Relaxed structures from a DFT study of these cases:
- the reaction [C4H9O3P]H* + RuO4 → [C4H9O3P]ORuO2(OH)* at a full inhibitor layer of butylphosphonic acid (bound by BuPO3H2 + OH* → PC4H10O3* + H2O; 3.4 per nm²), less one molecule per cell, on amorphous SiO2 with 4.1 OH per nm²
- RuO4 adsorbed on a full inhibitor layer of butylphosphonic acid (bound by BuPO3H2 + OH* → PC4H10O3* + H2O; 3.4 per nm²), less one molecule per cell, on amorphous SiO2 with 4.1 OH per nm²
- the reaction O-H* + RuO4 → O-RuO3(OH)* at a full inhibitor layer of butylphosphonic acid (bound by BuPO3H2 + OH* → PC4H10O3* + H2O; 3.4 per nm²), less one molecule per cell, on amorphous SiO2 with 4.1 OH per nm²
- the reaction O-H* + RuO4 → O-RuO3(OH)* at a full inhibitor layer of butylphosphonic acid (bound by BuPO3H2 + OH* → PC4H10O3* + H2O; 3.4 per nm²) on amorphous SiO2 with 4.1 OH per nm²
- the reaction [C4H9O3P]H* + RuO4 → [C4H9O3P]ORuO2(OH)* at a full inhibitor layer of butylphosphonic acid (bound by BuPO3H2 + OH* → PC4H10O3* + H2O; 3.4 per nm²) on amorphous SiO2 with 4.1 OH per nm²
- RuO4 adsorbed on a full inhibitor layer of butylphosphonic acid (bound by BuPO3H2 + OH* → PC4H10O3* + H2O; 3.4 per nm²) on amorphous SiO2 with 4.1 OH per nm²

They can include metastable forms and reference structures, such as a clean host or a free molecule. Learned potentials proposed many of the starting structures, and made any amorphous part.

A slab (C16H48O68P4Si29), relaxed in r2SCAN+rVV10 with the first 34 atoms held:
165
Lattice="12.0481 0 0 -0.1842 12.0409 0 0 0 30" pbc="T T F"
H 6.495 8.504 6
H 1.397 2.37 6.221
H 5.891 4.253 6.189
H 11.44 11.547 6.236
O 0.269 11.591 6.618
O 0.771 2.226 6.933
O 8.161 3.645 7.092
H 10.633 4.226 7.212
Si 6.606 3.958 7.436
Si 6.571 8.685 7.449
Si 0.771 0.764 7.654
O 7.192 10.182 7.744
H 2.94 4.14 7.884
Si 9.444 3.98 8.027
O 5.941 2.668 8.148
O 7.549 7.546 8.092
O 5.076 8.57 8.086
O 2.237 0.405 8.21
O 6.488 5.182 8.481
O 9.145 0.083 8.704
O 11.695 0.874 8.784
O 9.067 5.368 8.81
O 3.884 10.753 8.875
O 9.703 2.679 8.951
Si 7.654 6.183 8.968
Si 7.948 10.878 9.001
Si 3.326 0.06 9.346
Si 10.2 1.178 9.301
Si 4.285 9.267 9.312
O 8.806 9.659 9.647
O 2.968 8.441 9.835
O 6.863 11.426 10.101
O 5.329 9.28 10.562
O 2.308 11.819 10.685
Si 2.998 4.299 9.331
O 2.996 5.893 9.475
O 4.468 1.165 9.663
Si 5.352 2.522 9.657
O 4.365 3.746 9.986
O 1.786 3.604 10.157
O 7.332 6.452 10.527
Si 2.865 7.028 10.584
O 6.534 2.659 10.764
O 10.337 1.102 10.905
Si 9.214 9.479 11.207
O 1.428 6.819 11.314
O 10.711 10.003 11.442
O 11.727 3.282 11.573
O 4.154 7.029 11.582
Si 1.295 3.317 11.677
O 9.037 7.969 11.735
Si 7.111 11.478 11.715
O 9.037 3.178 11.782
Si 10.447 2.366 11.925
Si 4.995 8.396 11.923
O 7.898 0.886 12.045
Si 7.585 2.464 11.975
Si 7.696 7.082 11.965
Si 2.011 0.296 12.133
O 8.222 10.388 12.086
O 1.966 1.929 12.215
O 0.326 11.822 12.352
O 6.446 7.984 12.499
O 1.698 4.581 12.65
Si 1.174 6.122 12.756
Si 11.431 10.593 12.757
O 5.899 11.24 12.765
O 3.98 9.237 12.864
O 8.022 5.943 13.053
O 11.7 6.165 13.331
O 0.267 9.345 13.29
O 2.757 11.62 13.253
O 10.737 1.8 13.404
O 7.031 2.847 13.453
O 1.943 7.153 13.782
O 10.355 11.212 13.824
Si 3.372 10.283 13.942
Si 1.141 8.486 14.345
Si 10.204 0.664 14.401
Si 5.943 11.33 14.417
Si 8.51 5.701 14.571
H 4.117 6.27 14.581
O 5.057 6.493 14.601
O 8.661 1.009 14.711
O 9.096 4.211 14.742
O 6.122 0.84 14.849
Si 7.316 1.922 14.765
Si 11.3 6.512 14.885
O 2.267 9.511 14.871
O 4.55 10.705 14.939
O 9.711 6.741 14.979
O 7.163 10.46 15.017
O 0.046 7.863 15.377
O 7.27 6.015 15.586
H 9.395 4.097 15.684
H 7.746 10.852 15.677
O 10.995 0.78 15.814
O 11.897 5.299 15.799
P 5.768 6.198 15.996
O 7.278 2.797 16.137
H 6.256 8.489 16.322
H 3.762 8.294 16.372
H 11.207 10.107 16.572
O 5.167 5.057 16.719
C 5.756 7.723 16.924
H 0.548 11.14 16.889
O 0.175 3.214 17.057
P 11.466 4.564 17.146
O 9.986 4.468 17.231
P 10.754 0.201 17.276
H 5.035 3.429 17.259
C 4.336 8.16 17.292
C 11.637 10.804 17.299
O 9.118 11.664 17.331
H 4.797 10.251 17.536
H 8.507 0.224 17.6
P 6.797 2.309 17.58
O 5.243 2.513 17.581
H 11.768 2.45 17.561
H 2.195 5.526 17.684
O 7.176 0.894 17.842
H 6.368 7.551 17.815
H 3.847 7.363 17.86
C 4.286 9.461 18.093
H 3.238 9.771 18.167
O 11.06 1.278 18.254
H -0.06 6.563 18.326
H 7.205 4.476 18.361
C 0.173 5.503 18.477
H 0.316 9.168 18.453
H 8.593 3.428 18.579
C 1.679 5.262 18.615
C 11.855 10.119 18.649
C 7.511 3.481 18.705
H 1.85 4.192 18.756
H 10.892 9.862 19.102
H 1.552 11.283 19.113
H 4.355 5.636 19.191
H 11.706 5.194 19.393
H 5.942 9.106 19.464
C 4.876 9.345 19.492
H 2.285 7.102 19.562
C 0.647 10.938 19.626
C 2.298 6.028 19.78
H 0.1 11.839 19.911
H 9.344 4.992 20.041
H 4.773 10.285 20.037
C 3.719 5.562 20.077
H 4.374 8.563 20.068
H 6.002 3.132 20.216
C 7.088 3.247 20.156
H 3.719 4.514 20.386
H 7.525 2.308 20.509
H 1.628 9.26 20.589
H 1.675 5.894 20.672
H 6.987 5.304 20.765
H 4.176 6.147 20.877
C 1.032 10.136 20.86
C 9.025 4.658 21.03
C 7.524 4.396 21.063
H 9.586 3.751 21.27
H 0.147 9.781 21.392
H 1.621 10.734 21.556
H 9.306 5.428 21.75
H 7.209 4.174 22.087

A slab (C16H48O72P4RuSi29), relaxed in r2SCAN+rVV10 with the first 34 atoms held:
170
Lattice="12.0481 0 0 -0.1842 12.0409 0 0 0 30" pbc="T T F"
H 6.495 8.504 6
H 1.397 2.37 6.221
H 5.891 4.253 6.189
H 11.44 11.547 6.236
O 0.269 11.591 6.618
O 0.771 2.226 6.933
O 8.161 3.645 7.092
H 10.633 4.226 7.212
Si 6.606 3.958 7.436
Si 6.571 8.685 7.449
Si 0.771 0.764 7.654
O 7.192 10.182 7.744
H 2.94 4.14 7.884
Si 9.444 3.98 8.027
O 5.941 2.668 8.148
O 7.549 7.546 8.092
O 5.076 8.57 8.086
O 2.237 0.405 8.21
O 6.488 5.182 8.481
O 9.145 0.083 8.704
O 11.695 0.874 8.784
O 9.067 5.368 8.81
O 3.884 10.753 8.875
O 9.703 2.679 8.951
Si 7.654 6.183 8.968
Si 7.948 10.878 9.001
Si 3.326 0.06 9.346
Si 10.2 1.178 9.301
Si 4.285 9.267 9.312
O 8.806 9.659 9.647
O 2.968 8.441 9.835
O 6.863 11.426 10.101
O 5.329 9.28 10.562
O 2.308 11.819 10.685
Si 3.007 4.295 9.334
O 3.015 5.891 9.474
O 4.473 1.161 9.658
Si 5.361 2.514 9.663
O 4.375 3.74 9.99
O 1.793 3.605 10.162
O 7.314 6.464 10.515
Si 2.867 7.025 10.581
O 6.537 2.622 10.782
O 10.346 1.099 10.902
Si 9.19 9.474 11.216
O 1.428 6.815 11.299
O 10.673 10.016 11.467
O 11.728 3.272 11.578
O 4.151 7.033 11.586
Si 1.295 3.315 11.682
O 9.024 7.964 11.742
Si 7.095 11.498 11.704
O 9.039 3.166 11.783
Si 10.451 2.353 11.938
Si 4.995 8.395 11.925
O 7.958 0.864 12.043
Si 7.599 2.439 11.994
Si 7.686 7.066 11.958
Si 2.001 0.294 12.133
O 8.154 10.35 12.109
O 1.97 1.926 12.214
O 0.309 11.831 12.341
O 6.447 7.979 12.504
O 1.692 4.586 12.648
Si 1.163 6.125 12.744
O 5.846 11.35 12.724
Si 11.423 10.603 12.768
O 4.006 9.248 12.879
O 8.007 5.899 13.008
O 11.682 6.189 13.29
O 0.289 9.367 13.276
O 2.734 11.603 13.256
O 10.743 1.778 13.41
O 7.035 2.775 13.476
O 1.933 7.154 13.772
O 10.336 11.201 13.836
Si 3.363 10.278 13.953
H 7.851 10.232 14.221
Si 1.13 8.484 14.341
Si 5.919 11.343 14.378
Si 10.25 0.662 14.455
Si 8.538 5.609 14.505
O 9.177 4.15 14.6
H 4.121 6.267 14.561
O 5.057 6.511 14.575
O 8.713 1.002 14.786
Si 7.364 1.906 14.825
O 6.19 0.798 14.945
Si 11.284 6.51 14.856
O 9.688 6.697 14.924
O 2.278 9.485 14.882
O 7.129 10.36 14.851
O 4.541 10.733 14.944
O 0.01 7.871 15.345
H 9.6 3.92 15.492
O 7.271 5.858 15.513
O 11.935 5.322 15.742
O 11.126 0.761 15.8
P 5.795 6.148 15.937
O 7.308 2.885 16.115
H 6.435 8.419 16.096
O 0.748 3.136 16.393
H 4.033 8.46 16.413
H 7.903 9.509 16.423
H 11.065 10.135 16.475
O 5.126 5.085 16.706
H 0.673 10.723 16.719
O 10.325 3.711 16.841
P 11.737 4.187 16.833
C 5.978 7.735 16.821
O 8.727 9.284 16.89
H 0.635 2.313 16.991
C 11.728 10.651 17.176
P 11.276 0.278 17.312
C 4.66 8.324 17.3
H 5.146 3.442 17.447
H 2.224 5.344 17.586
H 5.715 10.188 17.642
P 7.06 2.567 17.662
O 5.494 2.595 17.812
H 3.987 10.306 17.799
O 9.874 0.072 17.92
H 9.067 0.688 17.943
O 9.606 6.745 17.867
O 6.828 7.442 17.927
H 4.155 7.599 17.946
O 0.145 1.241 17.98
O 7.63 1.255 18.048
C 4.837 9.66 18.035
H 7.298 4.87 18.11
Ru 8.585 8.027 18.267
H 11.888 8.812 18.266
H 8.789 3.973 18.398
C 0.248 4.895 18.381
C 1.776 4.941 18.501
H 11.847 5.889 18.471
C 11.791 9.88 18.498
H 2.15 3.916 18.586
C 7.71 3.962 18.56
H 1.841 10.088 18.908
H 10.84 10 19.028
H 4.349 5.683 19.133
H 11.87 4.28 19.179
C 0.89 10.301 19.411
H 2.071 6.824 19.497
C 4.955 9.511 19.546
H 0.86 11.384 19.561
C 2.249 5.761 19.698
O 8.547 8.885 19.704
H 5.8 8.879 19.825
C 7.332 3.894 20.045
H 9.759 5.346 19.965
C 3.72 5.521 20.013
H 4.05 9.056 19.958
H 5.091 10.483 20.021
H 6.249 3.778 20.135
H 3.875 4.488 20.333
H 7.339 6.026 20.319
H 7.783 3.006 20.498
H 1.641 5.513 20.575
H 0.84 8.5 20.625
C 7.766 5.143 20.812
H 4.076 6.177 20.809
C 0.837 9.586 20.753
C 9.277 5.287 20.942
H -0.074 9.848 21.296
H 1.689 9.85 21.382
H 9.702 4.432 21.472
H 9.542 6.191 21.494
H 7.318 5.113 21.81
